Relaxed structures from a DFT study of a free-standing (101) film of 6 cation layers cut from rutile (P42/mnm) TiO2; 2×1 cell, with 1 H2O taken up on each face per 50 Å² cell

They can include metastable forms, forms that only their symmetry keeps from distorting, and reference structures, such as a clean host or a free molecule. Many lattices were held, and may come from another functional. Learned potentials proposed many of the starting structures, and made any amorphous part.

A film (4 H, 50 O and 24 Ti atoms), relaxed in r2SCAN+rVV10:
78
Lattice="9.1678 0 0 0 5.4515 0 0 0 31.4" pbc="T T F"
H 6.022 4.896 6.992
O 5.866 5.388 7.803
H 4.403 0.479 8.243
O 3.67 0.999 8.684
O 7.94 3.701 8.737
O 8.355 0.971 8.807
O 3.255 3.781 8.795
Ti 7.053 5.162 9.25
Ti 9.023 2.429 9.593
Ti 4.368 2.58 9.634
Ti 2.427 5.161 9.69
O 1.497 1.416 10.186
O 5.956 1.398 10.197
O 5.505 4.038 10.244
O 0.923 4.123 10.25
O 8.288 2.546 11.248
O 7.744 5.279 11.219
O 3.673 2.625 11.279
O 3.231 5.326 11.272
Ti 6.772 1.382 11.821
Ti 9.145 4.242 11.935
Ti 2.173 1.49 12.003
Ti 4.785 4.171 11.981
O 0.875 0.268 12.708
O 5.489 0.271 12.745
O 1.391 2.995 12.746
O 6.013 2.965 12.726
O 7.779 1.449 13.716
O 3.172 1.459 13.686
O 3.719 4.175 13.705
O 8.284 4.184 13.697
Ti 4.52 0.256 14.503
Ti 9.093 0.278 14.49
Ti 6.956 2.948 14.479
Ti 2.354 3.029 14.469
O 0.906 1.837 15.218
O 5.471 1.854 15.204
O 1.403 4.572 15.202
O 5.98 4.582 15.214
O 8.28 0.335 16.199
O 3.677 0.351 16.185
O 3.18 3.068 16.2
O 7.77 3.059 16.188
Ti 0.064 1.93 16.9
Ti 4.66 1.907 16.914
Ti 2.23 4.608 16.934
Ti 6.796 4.689 16.923
O 1.41 0.729 17.716
O 5.971 0.738 17.686
O 0.864 3.464 17.698
O 5.468 3.455 17.706
O 3.709 1.92 18.695
O 8.262 1.917 18.658
O 3.193 4.645 18.656
O 7.738 4.675 18.677
Ti 2.41 0.699 19.399
Ti 8.966 3.468 19.421
Ti 4.606 3.397 19.468
Ti 6.979 0.806 19.582
O 1.352 2.313 20.129
O 0.91 5.014 20.122
O 6.007 2.36 20.184
O 5.463 5.093 20.155
O 3.086 0.773 21.217
O 7.795 0.79 21.206
O 3.66 3.517 21.153
O 8.246 3.601 21.158
Ti 2.156 2.479 21.712
Ti 0.216 5.059 21.767
Ti 4.727 5.21 21.811
Ti 6.699 2.477 22.154
O 5.397 1.216 22.595
O 1.329 3.859 22.607
O 0.911 1.19 22.715
O 5.81 3.937 22.667
H 0.179 1.709 23.16
O 7.884 2.251 23.602
H 7.734 2.753 24.408

A film (4 H, 50 O and 24 Ti atoms), relaxed in r2SCAN+rVV10:
78
Lattice="9.1678 0 0 0 5.4515 0 0 0 30.6" pbc="T T F"
H 1.438 4.868 7.004
O 1.281 5.361 7.814
H 8.982 0.46 8.256
O 8.252 0.98 8.701
O 3.354 3.676 8.744
O 3.77 0.946 8.82
O 7.841 3.759 8.808
Ti 2.464 5.135 9.262
Ti 4.436 2.407 9.601
Ti 8.958 2.564 9.651
Ti 7.011 5.134 9.702
O 1.373 1.372 10.202
O 6.079 1.393 10.203
O 0.923 4.015 10.264
O 5.506 4.099 10.259
O 3.164 5.257 11.231
O 3.7 2.525 11.258
O 8.26 2.598 11.295
O 7.814 5.302 11.285
Ti 2.188 1.35 11.823
Ti 6.756 1.475 12.005
Ti 0.189 4.152 12.012
Ti 4.563 4.21 11.954
O 5.466 0.242 12.722
O 1.43 2.938 12.741
O 0.907 0.25 12.757
O 5.979 2.971 12.754
O 3.202 1.418 13.715
O 7.762 1.436 13.706
O 3.708 4.157 13.71
O 8.304 4.158 13.72
Ti 4.524 0.268 14.485
Ti 9.094 0.264 14.521
Ti 2.367 2.9 14.473
Ti 6.937 2.997 14.503
O 0.907 1.818 15.23
O 5.487 1.817 15.223
O 1.4 4.547 15.214
O 5.994 4.552 15.225
O 3.692 0.313 16.203
O 8.278 0.317 16.211
O 3.19 3.044 16.199
O 7.782 3.043 16.205
Ti 2.225 4.594 16.873
Ti 6.826 4.643 16.932
Ti 4.654 1.836 16.951
Ti 0.074 1.932 16.977
O 1.404 0.696 17.732
O 6.002 0.702 17.699
O 0.902 3.439 17.725
O 5.478 3.425 17.71
O 3.698 1.893 18.684
O 8.296 1.927 18.683
O 3.19 4.622 18.679
O 7.788 4.627 18.687
Ti 4.498 3.416 19.37
Ti 2.285 0.6 19.479
Ti 7.068 0.728 19.526
Ti 9.079 3.512 19.535
O 5.522 5.035 20.141
O 1.397 2.287 20.164
O 5.972 2.302 20.159
O 0.9 4.997 20.218
O 3.178 0.764 21.21
O 7.807 0.827 21.171
O 3.711 3.509 21.162
O 8.271 3.48 21.234
Ti 2.262 2.446 21.725
Ti 6.625 2.408 21.841
Ti 4.803 5.155 21.785
Ti 0.122 4.943 22.184
O 5.554 1.129 22.637
O 5.871 3.871 22.642
O 1.442 3.789 22.679
O 1.099 1.152 22.788
H 0.603 1.618 23.472
H 7.221 4.813 23.484
O 8.186 4.93 23.596

A film (4 H, 50 O and 24 Ti atoms), relaxed in r2SCAN+rVV10:
78
Lattice="9.1678 0 0 0 5.4515 0 0 0 29.8" pbc="T T F"
O 0.991 2.657 7.018
H 8.569 0.53 7.144
H 1.956 2.778 7.125
O 8.074 0.99 7.832
O 7.737 3.798 7.938
O 3.617 1.014 7.978
O 3.298 3.723 7.97
Ti 9.065 2.648 8.436
Ti 4.363 2.444 8.824
Ti 2.543 5.187 8.778
Ti 6.911 5.132 8.885
O 1.364 1.315 9.443
O 5.993 1.375 9.405
O 0.903 4.112 9.387
O 5.46 4.08 9.448
O 8.273 2.596 10.399
O 7.772 5.305 10.45
O 3.647 2.559 10.472
O 3.202 5.294 10.455
Ti 2.097 1.415 11.093
Ti 6.891 1.545 11.101
Ti 0.098 4.09 11.101
Ti 4.657 4.163 11.255
O 0.876 0.217 11.933
O 5.475 0.246 11.93
O 1.384 2.965 11.929
O 5.984 2.968 11.933
O 3.174 1.436 12.912
O 7.77 1.445 12.881
O 3.698 4.169 12.903
O 8.271 4.158 12.893
Ti 4.543 0.328 13.632
Ti 9.082 0.228 13.655
Ti 2.346 2.932 13.705
Ti 6.94 2.971 13.723
O 0.898 1.825 14.412
O 5.484 1.825 14.409
O 5.986 4.547 14.414
O 1.391 4.55 14.407
O 3.685 0.319 15.391
O 8.271 0.321 15.388
O 3.182 3.049 15.387
O 7.778 3.046 15.393
Ti 0.087 1.914 16.145
Ti 2.228 4.623 16.078
Ti 6.823 4.663 16.094
Ti 4.626 1.815 16.169
O 1.399 0.7 16.919
O 5.995 0.709 16.889
O 0.898 3.438 16.907
O 5.471 3.428 16.897
O 3.694 1.899 17.871
O 8.292 1.929 17.867
O 3.184 4.629 17.867
O 7.785 4.631 17.871
Ti 4.512 3.434 18.545
Ti 2.277 0.6 18.7
Ti 7.072 0.73 18.707
Ti 9.07 3.507 18.698
O 1.397 2.292 19.35
O 5.967 2.303 19.345
O 5.521 5.038 19.328
O 0.895 5 19.401
O 3.175 0.77 20.396
O 7.805 0.83 20.357
O 3.709 3.516 20.351
O 8.266 3.485 20.414
Ti 2.258 2.465 20.914
Ti 6.625 2.409 21.022
Ti 4.805 5.152 20.976
Ti 0.104 4.949 21.363
O 5.552 1.131 21.822
O 5.871 3.873 21.83
O 1.433 3.799 21.862
O 1.093 1.157 21.967
H 0.599 1.617 22.656
H 7.213 4.818 22.676
O 8.178 4.939 22.782
